Relaxed structures: Cu2Al3 with Ni on 2 of 8 Cu sites and Ga on 1 of 12 Al sites

The cell and atoms relaxed within their starting symmetry. The learned potential PET-MAD chose the sites of any additives.

The crystal (Al11Cu6GaNi2), relaxed in r2SCAN:
{"group": "Cm", "cell": {"a": 9.815, "b": 8.186, "c": 8.622, "beta": 124.63}, "sites": [["Al", "2a", 0.0086, 0, 0.5055], ["Al", "2a", 0.0094, 0.5, 0.5053], ["Al", "2a", 0.1535, 0.5, 0.1654], ["Al", "2a", 0.3364, 0, 0.8253], ["Al", "2a", 0.3364, 0.5, 0.8245], ["Al", "4b", 0.0969, 0.2507, 0.3418], ["Al", "4b", 0.2558, 0.25, 0.9942], ["Al", "4b", 0.4057, 0.2503, 0.6684], ["Cu", "2a", 0.0891, 0, 0.8339], ["Cu", "2a", 0.0897, 0.5, 0.8357], ["Cu", "2a", 0.4071, 0, 0.1673], ["Cu", "2a", 0.4072, 0.5, 0.1674], ["Cu", "4b", 0.3405, 0.252, 0.3319], ["Ga", "2a", 0.1525, 0, 0.1655], ["Ni", "4b", 0.1561, 0.2499, 0.6658]]}
